Relaxed structures: Zn0.9375Cd0.0625Se0.75Te0.25/Zn0.375Cd0.625S on GaAs(001)

Each layer is strained to the substrate's lattice, and an alloy is one quasirandom cell.

Bulk Zn0.9375Cd0.0625Se0.75Te0.25, strained in its (001) plane (1 Cd, 12 Se, 4 Te and 15 Zn atoms), relaxed in r2SCAN+rVV10:
32
Lattice="7.9917 0 0 0 7.9917 0 0 0 11.8849" pbc="T T T"
Zn 0.108 3.991 0.619
Zn 3.883 4.006 0.639
Zn 0.027 7.983 0.734
Zn 3.97 7.977 0.75
Te 6.004 4.05 2.114
Se 6.007 7.918 2.091
Se 1.985 0.024 2.195
Se 1.982 3.977 2.2
Zn 1.917 6.013 3.595
Zn 1.983 1.981 3.681
Zn 6.09 6.091 3.68
Cd 5.985 1.89 3.796
Se 0.025 6.055 5.166
Te 3.984 6.05 5.169
Se 3.854 1.937 5.276
Se 0.124 1.95 5.277
Zn 0.022 4.028 6.542
Zn 3.979 3.927 6.625
Zn 0.026 7.972 6.742
Zn 3.971 0.058 6.837
Se 1.976 0.008 8.227
Se 6.014 0.012 8.208
Te 1.979 4.006 8.227
Te 6.016 3.987 8.194
Zn 1.987 1.907 9.739
Zn 2.001 6.102 9.725
Zn 5.994 6.081 9.736
Zn 6.009 1.914 9.755
Se 0.025 6.034 11.145
Se 3.973 6.038 11.147
Se 0.018 1.95 11.166
Se 3.981 1.955 11.164

A superlattice of the two layers (17 Cd, 24 S, 18 Se, 6 Te and 31 Zn atoms), relaxed in r2SCAN:
96
Lattice="7.9917 0 0 0 7.9917 0 0 0 34.9515" pbc="T T T"
Zn 0.102 3.916 0.694
Zn 3.869 3.948 0.691
Zn 0.033 0.033 0.753
Zn 3.96 0.026 0.769
Se 6.004 7.934 2.1
Se 1.983 0.042 2.226
Te 5.99 4 2.162
Se 1.98 3.946 2.259
Zn 1.914 6.014 3.607
Zn 1.979 1.97 3.73
Zn 6.081 6.085 3.665
Cd 5.971 1.858 3.861
Te 3.984 6.04 5.18
Se 0.013 6.056 5.174
Se 0.12 1.942 5.318
Se 3.842 1.918 5.326
Zn 3.971 3.922 6.649
Zn 0.013 4.032 6.555
Zn 0.022 7.962 6.769
Zn 3.966 0.028 6.868
Se 6.008 0.006 8.229
Te 1.969 4.001 8.243
Te 6.009 3.984 8.211
Se 1.971 0 8.253
Zn 1.992 6.093 9.741
Zn 5.976 6.076 9.748
Zn 1.986 1.906 9.758
Zn 6.002 1.913 9.769
Se 0.01 6.038 11.144
Se 0.012 1.941 11.178
Se 3.978 1.958 11.19
Se 3.964 6.037 11.16
Zn 0.096 3.996 12.486
Zn 3.886 4.016 12.545
Zn 0.02 7.974 12.629
Zn 3.968 7.972 12.65
Te 6.018 4.073 14.003
Se 6.005 7.904 13.991
Se 1.978 0.006 14.088
Se 1.959 4.002 14.073
Zn 1.965 1.999 15.517
Zn 1.898 6.009 15.516
Zn 6.127 6.091 15.6
Cd 5.995 1.902 15.661
Se 0.133 1.92 17.132
Se 3.834 2.001 17.056
Te 3.993 6.006 17.05
Se 0.036 6.133 17.128
Zn 0.046 0.068 18.691
Cd 0.022 4.009 18.68
Cd 3.964 0.101 18.84
Cd 3.984 3.907 18.828
S 6.159 0.149 20.107
S 1.839 0.125 20.191
S 1.961 3.879 20.317
S 6.041 3.871 20.27
Cd 6.058 6.054 21.542
Zn 1.944 1.966 21.638
Zn 6.078 1.962 21.61
Cd 1.953 6.035 21.611
S 4.017 1.864 22.816
S 0.006 1.997 22.997
S 4.024 6.106 23.013
S 7.98 5.993 23.163
Zn 0.012 0.033 24.321
Zn 4.018 0.038 24.293
Cd 4.005 3.932 24.303
Zn 0.002 3.962 24.335
S 2.018 0.018 25.558
S 6.004 0.018 25.562
S 1.885 3.998 25.699
S 6.117 3.998 25.701
Cd 1.947 1.956 27.17
Cd 6.048 1.958 27.161
Cd 1.953 6.056 27.181
Cd 6.047 6.054 27.175
S 4.003 1.998 28.601
S 4.003 5.998 28.665
S 7.985 1.869 28.76
S 7.99 6.132 28.823
Cd 4.023 0.035 30.172
Zn 7.97 0.042 30.202
Cd 4.015 3.963 30.16
Cd 7.977 3.971 30.161
S 1.896 0.133 31.543
S 6.1 0.104 31.623
S 2.003 3.867 31.669
S 5.991 3.878 31.72
Cd 1.979 6.038 32.934
Zn 1.985 1.958 33.007
Zn 6.008 1.969 33.061
Cd 6.007 6.011 33.073
S 0.029 1.959 34.331
S 3.965 1.955 34.324
S 0.056 5.989 34.536
S 3.935 6.006 34.505
